Relaxed structures from a DFT study of H2O2 adsorbed on TiN(111), with a full layer of NH in the places of the next N

They can include metastable forms and reference structures, such as a clean host or a free molecule. Learned potentials proposed many of the starting structures, and made any amorphous part.

A slab (H14N48O14Ti48), relaxed in vdW-DF2 with the first 48 atoms held:
124
Lattice="10.6041 0 0 -5.3021 9.1834 0 0 0 27.6696" pbc="T T F"
O 1.768 0 5.124
O 7.069 0 5.124
O -0.883 1.531 5.124
O 4.418 1.531 5.124
O 1.768 3.061 5.124
O 7.069 3.061 5.124
O -0.883 4.592 5.124
O 4.418 4.592 5.124
O -3.535 6.122 5.124
O 1.768 6.122 5.124
O -0.883 7.653 5.124
O 4.418 7.653 5.124
Ti 3.534 0 6.098
Ti 8.837 0 6.098
Ti 0.883 1.531 6.098
Ti 6.186 1.531 6.098
Ti -1.768 3.061 6.098
Ti 3.534 3.061 6.098
Ti 0.883 4.592 6.098
Ti 6.186 4.592 6.098
Ti -1.768 6.122 6.098
Ti 3.534 6.122 6.098
Ti -4.418 7.653 6.098
Ti 0.883 7.653 6.098
N 0 0 7.348
N 5.302 0 7.348
N 2.651 1.531 7.348
N 7.953 1.531 7.348
N 0 3.061 7.348
N 5.302 3.061 7.348
N -2.651 4.592 7.348
N 2.651 4.592 7.348
N 0 6.122 7.348
N 5.302 6.122 7.348
N -2.651 7.653 7.348
N 2.651 7.653 7.348
Ti 1.768 0 8.597
Ti 7.069 0 8.597
Ti -0.883 1.531 8.597
Ti 4.418 1.531 8.597
Ti 1.768 3.061 8.597
Ti 7.069 3.061 8.597
Ti -0.883 4.592 8.597
Ti 4.418 4.592 8.597
Ti -3.535 6.122 8.597
Ti 1.768 6.122 8.597
Ti -0.883 7.653 8.597
Ti 4.418 7.653 8.597
N 3.534 0.001 9.848
N 8.837 0 9.847
N 0.885 1.531 9.848
N 6.185 1.532 9.847
N -1.767 3.062 9.846
N 3.535 3.062 9.849
N 0.885 4.592 9.848
N 6.185 4.592 9.848
N -1.768 6.122 9.847
N 3.535 6.122 9.849
N -4.419 7.652 9.848
N 0.884 7.653 9.846
Ti 0.001 0.001 11.101
Ti 5.303 -0.001 11.098
Ti 2.651 1.531 11.107
Ti 7.957 1.533 11.097
Ti -0.003 3.062 11.099
Ti 5.299 3.064 11.108
Ti -2.645 4.592 11.102
Ti 2.655 4.59 11.11
Ti 0.001 6.126 11.099
Ti 5.302 6.121 11.11
Ti -2.651 7.655 11.101
Ti 2.648 7.658 11.103
N 1.768 0.001 12.345
N 7.07 0 12.343
N -0.884 1.532 12.345
N 4.415 1.532 12.346
N 1.77 3.059 12.348
N 7.072 3.063 12.341
N -0.885 4.592 12.344
N -3.533 6.122 12.345
N 1.767 6.125 12.344
N -0.884 7.653 12.346
N 4.417 7.654 12.345
N 4.418 4.59 12.361
Ti 3.541 0.005 13.616
Ti 8.84 0.002 13.615
Ti 0.887 1.54 13.615
Ti 6.192 1.524 13.586
Ti 3.543 3.068 13.644
Ti 8.832 3.062 13.619
Ti 0.875 4.595 13.595
Ti 6.185 4.598 13.621
Ti -1.772 6.124 13.616
Ti 3.538 6.128 13.621
Ti 0.884 7.65 13.619
Ti -4.413 7.666 13.608
N 0.001 0.002 14.693
N 5.305 0.001 14.691
N 2.652 1.531 14.702
N 7.949 1.532 14.691
N -0.001 3.064 14.691
N 5.307 3.06 14.704
N 2.644 4.596 14.702
N 7.951 4.59 14.699
N 0 6.12 14.692
N 5.308 6.135 14.69
N -2.652 7.654 14.693
N 2.65 7.654 14.698
H 5.314 0.001 15.71
H 2.64 1.512 15.722
H 7.939 1.525 15.711
H 5.475 2.883 15.695
H -0.011 3.065 15.711
H 2.478 4.612 15.708
H 7.936 4.58 15.719
H -0.01 6.109 15.711
H 5.343 6.188 15.707
H -2.657 7.646 15.712
H 2.651 7.649 15.717
H 5.298 9.179 15.712
H 4.405 4.376 16.408
O 4.383 4.631 17.358
O 5.386 3.637 17.91
H 4.795 3.13 18.497

A slab (H14N48O14Ti48), relaxed in rev-vdW-DF2 with the first 48 atoms held:
124
Lattice="10.362 0 0 -5.181 8.9737 0 0 0 27.0378" pbc="T T F"
O 1.727 0 5.007
O 6.908 0 5.007
O -0.863 1.496 5.007
O 4.317 1.496 5.007
O 1.727 2.991 5.007
O 6.908 2.991 5.007
O -0.863 4.487 5.007
O 4.317 4.487 5.007
O -3.454 5.982 5.007
O 1.727 5.982 5.007
O -0.863 7.479 5.007
O 4.317 7.479 5.007
Ti 3.454 0 5.958
Ti 8.635 0 5.958
Ti 0.863 1.496 5.958
Ti 6.045 1.496 5.958
Ti -1.727 2.991 5.958
Ti 3.454 2.991 5.958
Ti 0.863 4.487 5.958
Ti 6.045 4.487 5.958
Ti -1.727 5.982 5.958
Ti 3.454 5.982 5.958
Ti -4.317 7.479 5.958
Ti 0.863 7.479 5.958
N 0 0 7.18
N 5.181 0 7.18
N 2.591 1.496 7.18
N 7.772 1.496 7.18
N 0 2.991 7.18
N 5.181 2.991 7.18
N -2.591 4.487 7.18
N 2.591 4.487 7.18
N 0 5.982 7.18
N 5.181 5.982 7.18
N -2.591 7.479 7.18
N 2.591 7.479 7.18
Ti 1.727 0 8.401
Ti 6.908 0 8.401
Ti -0.863 1.496 8.401
Ti 4.317 1.496 8.401
Ti 1.727 2.991 8.401
Ti 6.908 2.991 8.401
Ti -0.863 4.487 8.401
Ti 4.317 4.487 8.401
Ti -3.454 5.982 8.401
Ti 1.727 5.982 8.401
Ti -0.863 7.479 8.401
Ti 4.317 7.479 8.401
N 0.864 1.488 9.626
N 6.046 1.498 9.621
N -1.72 2.981 9.611
N 3.461 3.004 9.612
N 0.864 4.487 9.62
N 6.044 4.495 9.625
N -1.733 5.989 9.623
N 3.46 5.987 9.626
N -4.318 7.48 9.627
N 0.854 7.48 9.611
N -1.733 8.972 9.624
N 3.462 8.972 9.626
Ti 2.612 1.533 10.819
Ti 7.786 1.493 10.844
Ti 0.001 2.98 10.84
Ti 5.181 3.006 10.841
Ti -2.572 4.455 10.811
Ti 2.599 4.493 10.842
Ti -0.006 5.992 10.836
Ti 2.553 7.482 10.819
Ti -0.008 8.97 10.838
Ti 5.204 6.024 10.897
Ti -2.631 7.485 10.888
Ti -5.159 8.941 10.896
N -0.867 4.489 12.049
N -3.438 5.957 12.046
N 1.741 0.027 12.055
N -0.859 1.492 12.064
N 4.313 1.496 12.055
N 1.728 2.987 12.058
N 6.911 3.001 12.057
N 4.323 4.495 12.061
N 1.732 5.989 12.057
N -0.868 7.482 12.053
N 4.29 7.481 12.056
N 1.733 8.971 12.058
Ti -1.769 5.997 13.247
Ti 0.878 1.464 13.274
Ti 6.048 1.493 13.285
Ti -1.725 2.995 13.316
Ti 3.462 3.003 13.316
Ti 0.862 4.497 13.292
Ti 6.07 4.531 13.28
Ti 3.488 6.018 13.271
Ti 0.856 7.476 13.315
Ti 3.489 8.945 13.278
Ti -1.768 8.97 13.268
N 5.191 0.007 14.354
N 2.598 1.506 14.366
N 7.761 1.502 14.354
N 0 3.011 14.358
N 5.183 2.981 14.354
N -2.583 4.484 14.361
N 2.585 4.483 14.354
N 0.007 5.977 14.354
N 2.585 7.478 14.365
N 5.1 5.84 14.531
N -2.414 7.48 14.514
N -0.084 0.154 14.552
Ti -4.301 7.481 15.103
H 5.157 0.038 15.377
H -0.374 0.663 15.396
H 2.583 1.469 15.389
H 7.718 1.473 15.377
H 0.033 3.037 15.382
H 5.255 2.966 15.376
H 2.529 4.529 15.376
H -2.513 4.603 15.382
H 4.826 5.337 15.384
H -0.127 5.911 15.369
H -1.839 7.424 15.365
H 2.598 7.465 15.389
O -4.208 7.404 16.773
O -2.048 5.794 17.158
H -2.861 6.383 17.153
H -1.918 5.551 18.088

A slab (H14N48O14Ti48), relaxed in vdW-DF2 with the first 48 atoms held:
124
Lattice="10.6041 0 0 -5.3021 9.1834 0 0 0 27.6696" pbc="T T F"
O 1.768 0 5.124
O 7.069 0 5.124
O -0.883 1.531 5.124
O 4.418 1.531 5.124
O 1.768 3.061 5.124
O 7.069 3.061 5.124
O -0.883 4.592 5.124
O 4.418 4.592 5.124
O -3.535 6.122 5.124
O 1.768 6.122 5.124
O -0.883 7.653 5.124
O 4.418 7.653 5.124
Ti 3.534 0 6.098
Ti 8.837 0 6.098
Ti 0.883 1.531 6.098
Ti 6.186 1.531 6.098
Ti -1.768 3.061 6.098
Ti 3.534 3.061 6.098
Ti 0.883 4.592 6.098
Ti 6.186 4.592 6.098
Ti -1.768 6.122 6.098
Ti 3.534 6.122 6.098
Ti -4.418 7.653 6.098
Ti 0.883 7.653 6.098
N 0 0 7.348
N 5.302 0 7.348
N 2.651 1.531 7.348
N 7.953 1.531 7.348
N 0 3.061 7.348
N 5.302 3.061 7.348
N -2.651 4.592 7.348
N 2.651 4.592 7.348
N 0 6.122 7.348
N 5.302 6.122 7.348
N -2.651 7.653 7.348
N 2.651 7.653 7.348
Ti 1.768 0 8.597
Ti 7.069 0 8.597
Ti -0.883 1.531 8.597
Ti 4.418 1.531 8.597
Ti 1.768 3.061 8.597
Ti 7.069 3.061 8.597
Ti -0.883 4.592 8.597
Ti 4.418 4.592 8.597
Ti -3.535 6.122 8.597
Ti 1.768 6.122 8.597
Ti -0.883 7.653 8.597
Ti 4.418 7.653 8.597
N 0.885 1.523 9.849
N 6.187 1.532 9.846
N -1.76 3.05 9.834
N 3.542 3.075 9.834
N 0.884 4.592 9.845
N 6.187 4.599 9.848
N -1.774 6.127 9.846
N 3.539 6.128 9.849
N 0.872 7.654 9.834
N -1.774 9.181 9.847
N 3.542 9.18 9.849
N -4.419 7.654 9.851
Ti 7.973 1.525 11.096
Ti 2.68 1.579 11.066
Ti 0.001 3.044 11.092
Ti 5.302 3.082 11.093
Ti 7.977 4.547 11.059
Ti 2.664 4.6 11.094
Ti -0.011 6.134 11.088
Ti 2.599 7.656 11.067
Ti -0.014 9.176 11.09
Ti 5.332 6.175 11.166
Ti -2.706 7.66 11.157
Ti -5.273 9.136 11.165
N 1.79 0.042 12.325
N -0.879 1.525 12.343
N 4.414 1.533 12.332
N 1.77 3.058 12.334
N 7.074 3.067 12.333
N -0.887 4.591 12.326
N 4.424 4.6 12.34
N -3.511 6.081 12.317
N 1.768 6.128 12.335
N -0.89 7.655 12.333
N 4.373 7.655 12.326
N 1.77 9.179 12.335
Ti 0.897 1.485 13.58
Ti 6.189 1.527 13.599
Ti -1.766 3.065 13.645
Ti 3.542 3.071 13.644
Ti 0.882 4.602 13.609
Ti 6.208 4.647 13.588
Ti -1.822 6.142 13.557
Ti 3.579 6.163 13.578
Ti 0.877 7.651 13.646
Ti 3.581 9.148 13.587
Ti -1.821 9.171 13.577
N 5.312 0.005 14.666
N 2.657 1.54 14.679
N 7.942 1.538 14.666
N 5.303 3.05 14.665
N -0.002 3.08 14.669
N -2.645 4.588 14.672
N 2.644 4.586 14.666
N 0.008 6.116 14.666
N 2.644 7.653 14.679
N -2.494 7.654 14.842
N -0.076 0.138 14.879
N 5.228 5.993 14.859
Ti -4.406 7.654 15.482
H 5.275 0.046 15.684
H -0.364 0.646 15.719
H 2.644 1.507 15.697
H 7.905 1.5 15.684
H 5.373 3.042 15.683
H 0.04 3.095 15.688
H 2.6 4.637 15.684
H -2.592 4.675 15.69
H 4.951 5.491 15.706
H -0.108 6.054 15.679
H -1.918 7.608 15.686
H 2.662 7.643 15.698
O -4.323 7.585 17.17
O -2.124 5.869 17.594
H -2.915 6.466 17.609
H -1.971 5.63 18.52
